Relaxed structures from a DFT study of an O vacancy near the interface of monoclinic HfO2(001) on amorphous SiO2

They can include metastable forms and reference structures, such as a clean host or a free molecule. Learned potentials proposed many of the starting structures, and made any amorphous part.

A periodic cell (Hf50O177Si39, charge -1, net moment 1 μB), relaxed in r2SCAN:
266
Lattice="11.4649 0 0 0.1224 11.5557 0 0 0 26.6217" pbc="T T T"
O 10.501 1.831 0.112
O 0.534 4.083 0.061
O 2.871 8.65 0.087
O 7.929 8.819 0.103
O 3.454 11.327 0.085
O 1.168 6.735 0.205
O 6.163 4.172 0.309
O 2.779 2.303 0.506
O 9.636 5.304 0.517
O 0.578 9.314 0.517
O 7.453 0.246 0.625
Hf 5.678 11.402 0.691
O 5.439 7.018 0.762
Hf 3.528 6.784 0.963
Hf 9.984 9.02 0.984
Hf 0.782 2.238 1.238
Hf 7.764 4.493 1.259
Hf 9.12 0.791 1.416
Hf 4.731 3.198 1.396
Hf 0.124 5.588 1.595
Hf 2.403 10.104 1.556
O 3.606 4.899 1.746
Hf 6.81 7.989 1.686
O 1.189 0.32 1.774
O 8.31 2.688 1.812
O 5.847 9.732 1.887
O 10.619 7.356 1.999
O 5.467 1.445 2.361
O 10.125 10.692 2.399
O 7.74 6.17 2.469
O 0.904 3.778 2.552
O 3.283 8.358 2.564
O 10.81 1.751 2.748
O 8.604 8.677 2.719
O 6.291 4.02 2.83
O 1.676 6.278 2.814
O 3.851 10.972 2.78
O 3.541 2.861 3.23
O 10.316 5.122 3.233
O 8.14 0.567 3.292
O 1.243 9.745 3.273
O 5.883 7.588 3.504
Hf 0.207 0.011 3.669
Hf 7.137 2.3 3.709
Hf 2.61 4.624 3.71
Hf 9.48 6.98 3.722
Hf 4.829 9.36 3.76
Hf 3.965 1.062 4.042
Hf 1.765 7.94 4.139
Hf 8.657 10.307 4.111
Hf 10.846 3.36 4.177
Hf 6.308 5.692 4.192
O 1.928 0.8 4.407
O 8.843 3.051 4.513
O 4.311 5.398 4.473
O 6.643 10.049 4.453
O 11.217 7.567 4.558
O 5.859 1.326 5.04
O 10.541 10.563 5.049
O 1.302 3.648 5.106
O 8.215 5.939 5.126
O 3.638 8.261 5.156
O 11.142 1.48 5.346
O 6.591 3.793 5.398
O 2.05 6.088 5.411
O 8.935 8.398 5.364
O 4.365 10.739 5.351
O 3.586 2.054 5.908
O 1.351 8.98 5.918
O 8.27 11.3 5.936
O 10.486 4.385 5.976
O 5.942 6.588 6.06
Hf 1.581 1.752 6.304
Hf 10.834 8.632 6.348
Hf 6.266 10.968 6.315
Hf 8.461 4.068 6.38
Hf 3.91 6.359 6.393
Hf 9.892 0.43 6.734
Hf 5.304 2.764 6.743
Hf 0.764 5.075 6.81
Hf 7.683 7.353 6.808
Hf 3.092 9.665 6.756
O 2.128 11.462 7.037
O 8.95 2.245 7.132
O 4.346 4.538 7.142
O 6.688 9.125 7.086
O 11.3 6.867 7.228
O 10.871 10.282 7.649
O 6.197 1.052 7.668
O 1.638 3.359 7.718
O 8.564 5.66 7.791
O 3.989 7.963 7.76
O 4.764 10.531 7.941
O 0.09 1.299 7.96
O 6.998 3.633 8.015
O 2.43 5.925 8.033
O 9.331 8.211 8.006
O 8.821 0.099 8.531
O 1.991 9.326 8.501
O 4.261 2.442 8.552
O 11.154 4.728 8.649
O 6.653 7.049 8.692
Hf 7.896 1.887 8.928
Hf 1.084 11.13 8.891
Hf 3.297 4.221 9.013
Hf 5.643 8.82 8.962
Hf 10.21 6.538 9.077
Hf 4.696 0.61 9.31
Hf 0.159 2.908 9.405
Hf 9.372 9.829 9.364
Hf 7.063 5.227 9.503
Hf 2.492 7.569 9.465
O 2.699 0.273 9.674
O 7.375 9.57 9.702
O 9.627 2.453 9.862
O 5.048 4.897 9.859
O 0.499 7.14 9.915
O 11.254 10.145 10.213
O 6.584 0.855 10.271
O 2.032 3.179 10.317
O 8.976 5.41 10.448
O 4.411 7.795 10.387
O 5.135 10.263 10.528
O 0.456 0.997 10.56
O 7.317 3.298 10.559
O 2.723 5.745 10.625
O 9.658 7.97 10.662
O 4.308 1.643 11.094
O 2.099 8.852 11.112
O 8.961 10.956 11.147
O 11.271 3.789 11.313
O 6.694 6.039 11.498
Hf 2.3 1.226 11.555
Hf 9.225 3.615 11.621
Hf 7.056 10.443 11.611
Hf 4.615 5.842 11.679
Hf 0.093 8.272 11.702
Hf 6.12 2.208 11.828
Hf 10.746 11.536 11.839
Hf 3.853 9.448 11.899
Hf 1.567 4.677 12.053
Hf 8.408 6.965 12.328
O 7.523 8.717 12.314
O 3.027 11.142 12.349
O 5.011 3.824 12.62
O 1.449 6.975 12.684
O 11 9.847 12.737
O 9.632 1.629 12.818
O 7.19 0.662 12.902
O 2.485 2.876 12.903
O 10.459 7.04 13.032
O 4.015 7.715 13.035
O 7.613 3.068 13.077
O 9.457 4.858 13.124
O 5.466 10.465 13.11
O 0.685 0.658 13.166
O 3.201 5.409 13.381
O 4.734 1.539 13.639
Si 3.95 3.039 13.589
Si 8.243 1.693 13.662
Si 10.894 5.482 13.704
Si 2.724 6.934 13.667
Si 5.026 0.003 14.258
O 8.002 6.864 14.28
O 1.604 9.835 14.312
Si 0.833 11.298 14.486
O 3.806 3.427 15.114
O 3.939 10.959 15.113
O 10.798 11.029 15.103
O 2.356 7.447 15.165
O 8.202 1.656 15.289
O 6.128 0.23 15.415
O 10.78 5.329 15.381
O 8.99 9.033 15.453
Si 1.616 8.824 15.593
O 1.548 0.45 15.711
Si 8.272 7.571 15.676
O 11.53 8.636 15.978
Si 10.331 9.739 15.981
Si 6.883 1.381 16.24
Si 2.911 11.148 16.324
O 6 2.745 16.421
O 6.873 7.789 16.444
Si 4.608 3.592 16.487
O 4.787 5.185 16.695
O 9.14 6.73 16.778
O 2.403 9.654 16.762
Si 10.424 5.762 16.898
O 3.471 0.384 17.549
O 0.213 6.569 17.539
O 10.108 10.248 17.487
O 3.59 3.045 17.61
O 4.631 7.732 17.614
O 7.199 0.8 17.72
Si 6.154 8.308 17.767
O 6.394 9.895 17.841
Si 4.24 6.171 17.864
O 10.151 4.602 18.069
O 2.668 6.021 18.101
Si 3.118 1.727 18.392
O 1.536 1.722 18.679
Si 1.24 6.36 18.75
Si 7.046 11.087 18.718
Si 10.056 10.567 19.052
O 5.015 5.657 19.187
O 6.682 7.706 19.195
O 10.79 0.343 19.36
O 8.475 10.729 19.42
Si 10.749 4.351 19.587
O 1.343 7.695 19.64
O 3.981 1.728 19.74
O 0.698 5.146 19.675
Si 0.405 1.45 19.809
O 10.757 9.375 19.905
O 5.929 11.352 19.858
O 11.022 2.806 19.954
Si 6.152 6.424 20.024
O 7.376 5.426 20.287
Si 0.735 8.905 20.489
O 1.834 10.109 20.451
Si 4.832 0.764 20.703
O 9.796 4.856 20.808
O 1.187 0.985 21.175
O 5.455 6.797 21.45
O 5.874 1.676 21.526
Si 8.352 4.999 21.498
Si 2.201 11.227 21.581
O 3.809 11.528 21.574
O 5.234 4.165 21.965
O 0.547 8.475 22.046
O 7.774 3.584 22.118
Si 6.275 2.985 22.365
Si 5.045 5.673 22.543
O 8.325 6.183 22.637
O 1.707 10.608 23.019
O 3.56 5.81 23.103
Si 0.738 9.329 23.407
O 6.036 5.812 23.814
O 6.085 2.48 23.903
Si 7.424 6.598 23.946
O 10.764 9.811 23.94
O 7.127 8.158 24.228
O 10.123 0.699 24.334
O 11.233 2.984 24.425
O 1.73 4.647 24.369
O 8.272 10.406 24.497
O 3.546 1.442 24.588
Si 3.233 5.172 24.567
O 1.326 8.405 24.594
O 10.742 5.511 24.758
Si 9.799 10.761 24.804
Si 4.83 2.434 24.907
O 4.173 3.899 24.938
Si 0.346 4.353 25.074
Si 11.094 1.605 25.212
O 8.174 6.017 25.261
Si 7.268 9.398 25.29
O 1.133 1.057 25.65
O 3.447 6.232 25.707
O 5.938 10.187 25.714
Si 9.7 6.219 25.768
Si 2.764 1.097 25.974
O 10.144 7.731 25.996
Si 1.37 8.22 26.197
O 5.233 1.834 26.375
O 9.969 10.759 26.419

A periodic cell (Hf50O177Si39), relaxed in r2SCAN:
266
Lattice="11.4649 0 0 0.1224 11.5557 0 0 0 26.6217" pbc="T T T"
O 10.496 1.83 0.107
O 0.531 4.082 0.059
O 2.878 8.652 0.082
O 7.933 8.824 0.101
O 3.453 11.326 0.092
O 1.184 6.734 0.213
O 6.154 4.171 0.308
O 2.782 2.302 0.509
O 9.633 5.304 0.517
O 0.584 9.309 0.513
O 7.457 0.249 0.618
O 5.458 7.019 0.749
Hf 5.684 11.4 0.668
Hf 3.547 6.786 0.935
Hf 9.989 9.019 0.974
Hf 0.781 2.236 1.228
Hf 7.759 4.498 1.25
Hf 9.121 0.793 1.407
Hf 4.722 3.199 1.386
Hf 0.125 5.588 1.587
Hf 2.399 10.1 1.553
O 3.601 4.91 1.748
Hf 6.814 8 1.68
O 1.186 0.316 1.778
O 8.305 2.692 1.815
O 5.839 9.738 1.886
O 10.624 7.36 2.006
O 5.464 1.451 2.365
O 10.123 10.695 2.401
O 0.902 3.778 2.546
O 7.738 6.175 2.465
O 3.277 8.353 2.567
O 10.809 1.752 2.747
O 8.605 8.681 2.722
O 6.287 4.027 2.828
O 1.652 6.274 2.844
O 3.838 10.967 2.792
O 3.532 2.862 3.224
O 10.307 5.119 3.227
O 8.133 0.567 3.287
O 1.235 9.74 3.277
O 5.881 7.594 3.501
Hf 0.201 0.007 3.663
Hf 7.133 2.3 3.692
Hf 2.612 4.628 3.704
Hf 9.484 6.981 3.714
Hf 4.824 9.36 3.756
Hf 3.96 1.063 4.028
Hf 1.762 7.941 4.141
Hf 8.654 10.312 4.105
Hf 10.851 3.363 4.159
Hf 6.306 5.698 4.177
O 1.921 0.797 4.412
O 8.845 3.038 4.519
O 4.307 5.41 4.476
O 6.637 10.056 4.458
O 11.214 7.563 4.58
O 5.853 1.327 5.045
O 1.297 3.653 5.099
O 8.209 5.945 5.119
O 10.534 10.564 5.058
O 3.635 8.265 5.167
O 11.135 1.485 5.355
O 6.589 3.796 5.39
O 2.055 6.096 5.443
O 8.934 8.406 5.37
O 4.357 10.738 5.361
O 3.578 2.058 5.892
O 1.35 8.995 5.934
O 8.261 11.32 5.935
O 10.486 4.406 5.96
O 5.943 6.596 6.061
Hf 1.579 1.751 6.291
Hf 10.834 8.645 6.349
Hf 6.26 10.988 6.306
Hf 8.468 4.059 6.354
Hf 3.918 6.368 6.396
Hf 9.874 0.445 6.737
Hf 5.295 2.766 6.716
Hf 0.759 5.077 6.795
Hf 7.686 7.364 6.788
Hf 3.094 9.669 6.759
O 4.325 4.536 7.127
O 6.683 9.139 7.082
O 2.127 11.464 7.061
O 8.952 2.261 7.171
O 11.332 6.891 7.264
O 6.189 1.067 7.693
O 1.628 3.367 7.701
O 10.86 10.299 7.667
O 8.567 5.664 7.769
O 3.985 7.973 7.78
O 0.079 1.302 7.971
O 6.994 3.634 7.997
O 9.335 8.214 8.015
O 4.761 10.554 7.953
O 2.435 5.922 8.096
O 8.796 0.114 8.539
O 4.232 2.444 8.508
O 1.991 9.316 8.544
O 11.126 4.72 8.622
O 6.668 7.067 8.684
Hf 5.671 8.85 8.935
Hf 1.087 11.149 8.906
Hf 7.848 1.89 8.959
Hf 3.289 4.204 8.998
Hf 10.227 6.542 9.071
Hf 4.672 0.642 9.319
Hf 0.1 2.903 9.37
Hf 7.125 5.211 9.41
Hf 9.388 9.854 9.36
Hf 2.478 7.576 9.477
O 2.683 0.305 9.7
O 7.38 9.607 9.691
O 5.077 4.954 9.792
O 9.582 2.443 9.898
O 0.543 7.035 9.994
O 11.281 10.153 10.23
O 1.929 3.248 10.288
O 6.5 0.893 10.357
O 8.974 5.415 10.399
O 4.443 7.776 10.393
O 5.112 10.249 10.54
O 0.451 1.034 10.583
O 7.261 3.34 10.575
O 9.714 7.983 10.665
O 2.835 5.62 10.755
O 4.208 1.834 11.016
O 8.981 10.98 11.128
O 2.129 8.799 11.167
O 11.163 3.875 11.27
O 6.751 6.129 11.442
Hf 4.793 6.008 11.511
Hf 2.308 1.277 11.585
Hf 9.101 3.61 11.619
Hf 7.068 10.471 11.611
Hf 0.111 8.3 11.72
Hf 10.622 0.016 11.857
Hf 5.954 2.197 11.975
Hf 1.352 4.71 11.979
Hf 3.891 9.458 11.955
Hf 8.467 7.016 12.331
O 7.569 8.744 12.284
O 3.05 11.149 12.293
O 4.87 4.071 12.593
O 1.451 6.879 12.674
O 11.003 9.871 12.74
O 9.624 1.694 12.817
O 2.367 3.078 12.84
O 7.254 0.604 12.911
O 4.016 7.512 13
O 7.541 3.049 13.101
O 9.342 4.933 13.083
O 10.481 7.075 13.058
O 5.495 10.325 13.139
O 0.724 0.698 13.167
O 4.854 1.384 13.49
Si 3.629 3.775 13.614
Si 8.229 1.682 13.673
O 2.944 5.274 13.738
Si 10.788 5.486 13.713
Si 2.683 6.886 13.704
Si 5.212 11.516 14.235
O 8.046 6.942 14.273
O 1.616 9.865 14.297
Si 0.872 11.345 14.497
O 3.878 3.223 15.061
O 3.975 10.931 15.083
O 10.832 11.086 15.096
O 2.347 7.495 15.152
O 8.207 1.649 15.297
O 6.17 0.16 15.428
O 10.729 5.316 15.37
O 8.999 9.11 15.467
Si 1.616 8.874 15.598
O 1.609 0.477 15.707
Si 8.301 7.639 15.68
O 11.533 8.69 15.981
Si 10.347 9.809 15.992
Si 6.896 1.328 16.252
Si 2.973 11.158 16.307
O 6.888 7.804 16.425
O 6.007 2.688 16.461
Si 4.608 3.51 16.468
O 4.725 5.124 16.593
O 9.186 6.801 16.773
O 2.426 9.678 16.755
Si 10.432 5.788 16.902
O 3.539 0.372 17.537
O 0.272 6.554 17.482
O 10.145 10.332 17.491
O 3.557 3.014 17.581
O 4.644 7.672 17.565
O 7.227 0.755 17.73
Si 4.26 6.11 17.81
Si 6.151 8.283 17.754
O 6.367 9.87 17.856
O 10.148 4.645 18.077
O 2.697 5.984 18.109
Si 3.134 1.693 18.394
O 1.553 1.632 18.682
Si 1.269 6.368 18.73
Si 7.046 11.051 18.731
O 5.095 5.564 19.082
Si 10.059 10.573 19.073
O 6.686 7.662 19.168
O 10.76 0.353 19.438
O 8.472 10.672 19.427
Si 10.764 4.369 19.588
O 1.377 7.719 19.595
O 4.01 1.727 19.733
O 0.697 5.187 19.674
Si 0.416 1.442 19.827
O 11.073 2.826 19.918
O 10.776 9.36 19.88
O 5.933 11.331 19.869
Si 6.165 6.366 19.978
O 7.4 5.397 20.286
O 1.839 10.128 20.447
Si 0.757 8.909 20.471
Si 4.847 0.756 20.707
O 9.814 4.839 20.823
O 1.198 1 21.2
O 5.413 6.741 21.374
O 5.899 1.656 21.53
Si 8.368 4.985 21.506
Si 2.209 11.234 21.589
O 3.816 11.535 21.58
O 5.238 4.134 21.959
O 0.569 8.47 22.027
O 7.787 3.576 22.135
Si 6.29 2.967 22.368
Si 5.037 5.649 22.508
O 8.338 6.179 22.635
O 1.715 10.6 23.022
O 3.557 5.785 23.081
Si 0.747 9.318 23.395
O 6.031 5.824 23.773
O 6.091 2.47 23.908
Si 7.424 6.593 23.933
O 10.771 9.796 23.932
O 7.133 8.154 24.224
O 10.136 0.689 24.327
O 11.232 2.982 24.421
O 1.731 4.647 24.372
O 8.28 10.404 24.493
O 3.547 1.436 24.589
Si 3.238 5.164 24.552
O 1.329 8.392 24.588
O 10.739 5.508 24.756
Si 9.811 10.752 24.794
Si 4.832 2.429 24.902
O 4.175 3.893 24.941
Si 0.344 4.351 25.069
Si 11.094 1.603 25.206
O 8.165 6.011 25.256
Si 7.276 9.394 25.279
O 1.133 1.065 25.663
O 3.459 6.232 25.687
O 5.944 10.183 25.706
Si 9.692 6.213 25.762
Si 2.766 1.096 25.974
O 10.142 7.723 26.001
Si 1.377 8.217 26.19
O 5.231 1.83 26.375
O 9.976 10.755 26.413

A periodic cell (Hf50O177Si39, charge +2), relaxed in r2SCAN:
266
Lattice="11.4649 0 0 0.1224 11.5557 0 0 0 26.6217" pbc="T T T"
O 0.523 4.069 0.028
O 10.474 1.831 0.074
O 2.878 8.631 0.071
O 7.93 8.845 0.1
O 3.429 11.304 0.07
O 1.176 6.718 0.195
O 6.104 4.145 0.271
O 2.764 2.278 0.488
O 9.652 5.278 0.548
O 0.583 9.296 0.487
O 7.441 0.249 0.601
Hf 5.669 11.395 0.634
O 5.466 6.99 0.738
Hf 3.551 6.771 0.906
Hf 9.986 9.015 0.944
Hf 0.764 2.23 1.186
Hf 7.72 4.502 1.191
Hf 4.689 3.179 1.345
Hf 9.11 0.793 1.368
Hf 2.391 10.09 1.52
Hf 0.125 5.577 1.559
O 3.579 4.895 1.731
Hf 6.814 7.997 1.651
O 1.168 0.305 1.753
O 8.28 2.699 1.78
O 5.824 9.726 1.864
O 10.624 7.356 1.987
O 5.456 1.452 2.347
O 7.738 6.167 2.44
O 10.113 10.697 2.38
O 0.899 3.768 2.522
O 3.273 8.35 2.553
O 10.796 1.753 2.717
O 8.601 8.678 2.701
O 6.276 4.037 2.794
O 1.65 6.273 2.825
O 3.829 10.965 2.767
O 3.523 2.851 3.211
O 10.325 5.123 3.236
O 8.127 0.568 3.266
O 1.23 9.735 3.26
O 5.882 7.588 3.484
Hf 0.194 -0.001 3.616
Hf 7.122 2.301 3.639
Hf 2.608 4.62 3.662
Hf 9.48 6.972 3.673
Hf 4.816 9.35 3.717
Hf 3.958 1.053 3.992
Hf 10.842 3.355 4.119
Hf 6.304 5.693 4.134
Hf 1.754 7.934 4.101
Hf 8.648 10.309 4.06
O 1.916 0.797 4.386
O 6.634 10.049 4.437
O 8.836 3.041 4.49
O 4.303 5.407 4.454
O 11.206 7.575 4.549
O 5.849 1.316 5.021
O 10.526 10.548 5.029
O 1.29 3.637 5.084
O 8.202 5.931 5.1
O 3.628 8.248 5.148
O 11.126 1.47 5.323
O 8.917 8.393 5.344
O 4.347 10.723 5.338
O 6.577 3.784 5.364
O 2.043 6.076 5.41
O 3.577 2.045 5.886
O 1.347 8.967 5.929
O 8.263 11.305 5.923
O 10.483 4.378 5.958
O 5.94 6.591 6.043
Hf 1.578 1.742 6.24
Hf 8.462 4.065 6.303
Hf 3.914 6.371 6.338
Hf 10.823 8.645 6.294
Hf 6.26 10.972 6.264
Hf 9.877 0.441 6.672
Hf 5.305 2.741 6.672
Hf 0.765 5.056 6.742
Hf 7.681 7.358 6.746
Hf 3.09 9.662 6.716
O 2.093 11.446 7.02
O 8.951 2.26 7.139
O 4.339 4.531 7.109
O 6.684 9.127 7.082
O 11.294 6.852 7.2
O 10.855 10.308 7.625
O 6.204 1.061 7.656
O 1.633 3.358 7.698
O 8.556 5.658 7.756
O 3.981 7.965 7.757
O 0.07 1.328 7.947
O 4.758 10.536 7.922
O 6.982 3.636 7.98
O 2.425 5.927 8.036
O 9.338 8.221 7.984
O 8.825 0.132 8.532
O 4.252 2.429 8.517
O 2.01 9.324 8.545
O 11.138 4.706 8.647
O 6.651 7.043 8.683
Hf 1.06 11.13 8.844
Hf 7.883 1.899 8.891
Hf 3.305 4.199 8.902
Hf 5.64 8.815 8.91
Hf 10.227 6.519 8.969
Hf 4.68 0.602 9.262
Hf 0.12 2.877 9.342
Hf 9.369 9.87 9.299
Hf 7.053 5.199 9.381
Hf 2.466 7.56 9.415
O 2.671 0.289 9.638
O 7.378 9.546 9.703
O 5.048 4.898 9.838
O 9.613 2.531 9.908
O 0.491 7.114 9.901
O 11.247 10.131 10.183
O 6.562 0.844 10.255
O 1.963 3.219 10.297
O 8.913 5.461 10.421
O 4.396 7.727 10.392
O 0.424 1.018 10.54
O 7.301 3.319 10.547
O 5.107 10.21 10.506
O 2.793 5.594 10.634
O 9.653 7.964 10.622
O 4.278 1.628 11.061
O 8.948 10.935 11.137
O 2.076 8.694 11.2
Hf 2.291 1.161 11.52
O 11.221 3.944 11.479
O 6.648 6.12 11.477
Hf 9.165 3.653 11.642
Hf 4.674 5.893 11.621
Hf 7.034 10.452 11.573
Hf 0.101 8.243 11.692
Hf 6.09 2.193 11.79
Hf 10.731 11.536 11.817
Hf 1.599 4.558 11.904
Hf 3.86 9.392 11.912
Hf 8.424 7.063 11.979
O 7.465 8.697 12.342
O 2.975 11.056 12.272
O 4.947 3.853 12.508
O 1.227 6.629 12.682
O 11.012 9.832 12.673
O 9.612 1.67 12.784
O 2.466 2.862 12.836
O 7.175 0.663 12.861
O 3.876 7.57 12.979
O 0.697 0.632 13.129
O 7.59 3.071 13.055
O 9.187 5.088 13.103
O 10.27 7.242 13.132
O 5.435 10.467 13.07
O 3.116 5.266 13.32
O 4.727 1.564 13.578
Si 8.221 1.685 13.642
Si 3.929 3.071 13.553
Si 2.58 6.777 13.614
Si 5.009 0.018 14.228
Si 9.775 6.096 14.218
O 1.562 9.771 14.26
Si 0.826 11.258 14.447
O 8.41 6.837 14.739
O 3.894 10.984 15.036
O 10.763 11.028 15.006
O 3.795 3.422 15.079
O 2.205 7.352 15.074
O 8.182 1.65 15.259
O 6.115 0.222 15.37
O 10.57 5.484 15.494
Si 1.569 8.772 15.557
O 1.512 0.369 15.702
O 8.934 9.214 15.823
O 11.48 8.667 15.993
Si 8.383 7.717 16.114
Si 10.383 9.882 16.095
Si 6.865 1.362 16.227
Si 2.903 11.089 16.298
O 5.97 2.716 16.386
Si 4.568 3.543 16.488
O 6.882 7.708 16.616
O 4.749 5.132 16.705
O 2.444 9.562 16.677
Si 10.499 5.855 17.135
O 9.316 6.959 17.204
O 3.462 0.299 17.526
O 0.459 6.487 17.517
O 10.434 10.552 17.538
O 3.536 2.945 17.563
O 7.198 0.779 17.69
O 4.617 7.683 17.683
O 6.349 9.907 17.816
Si 4.334 6.096 17.946
Si 6.099 8.326 17.887
O 10.223 4.683 18.246
O 2.803 5.895 18.337
Si 3.118 1.633 18.399
O 1.547 1.594 18.74
Si 7.068 11.067 18.703
Si 1.375 6.385 18.854
Si 10.14 10.653 19.121
O 5.271 5.592 19.153
O 6.661 7.812 19.321
O 8.524 10.668 19.311
O 1.465 7.808 19.581
O 10.744 0.429 19.655
O 4.045 1.657 19.699
Si 10.839 4.42 19.775
O 0.726 5.303 19.853
O 10.828 9.393 19.875
O 6.003 11.316 19.884
Si 0.472 1.474 19.956
O 11.197 2.89 20.06
Si 6.248 6.453 20.099
O 7.534 5.555 20.391
Si 0.812 8.965 20.478
O 1.876 10.197 20.471
Si 4.9 0.741 20.712
O 9.88 4.853 21
O 1.298 1.047 21.302
O 5.945 1.682 21.49
O 5.446 6.777 21.471
Si 8.415 5.02 21.632
O 3.894 11.529 21.62
Si 2.283 11.254 21.65
O 5.251 4.15 21.938
O 0.611 8.492 22.017
O 7.792 3.598 22.167
Si 6.295 2.981 22.361
Si 5.037 5.64 22.545
O 8.364 6.156 22.808
O 3.542 5.771 23.071
O 1.776 10.589 23.062
Si 0.781 9.317 23.398
O 6.004 5.758 23.841
O 6.055 2.464 23.888
O 10.806 9.797 23.933
Si 7.376 6.55 24.048
O 10.109 0.681 24.299
O 1.673 4.7 24.339
O 7.08 8.113 24.282
O 11.229 2.966 24.384
Si 3.197 5.151 24.533
O 8.287 10.357 24.459
O 3.518 1.398 24.558
O 1.338 8.356 24.574
O 10.655 5.466 24.751
Si 9.81 10.738 24.768
Si 4.792 2.406 24.87
O 4.1 3.855 24.922
Si 0.305 4.344 25.039
Si 11.073 1.593 25.172
Si 7.267 9.39 25.272
O 8.086 5.985 25.41
O 1.106 1.052 25.651
O 3.455 6.207 25.675
O 5.938 10.191 25.684
Si 9.66 6.186 25.793
Si 2.741 1.071 25.946
O 10.114 7.7 25.995
Si 1.379 8.197 26.172
O 5.197 1.804 26.346
O 9.966 10.754 26.393
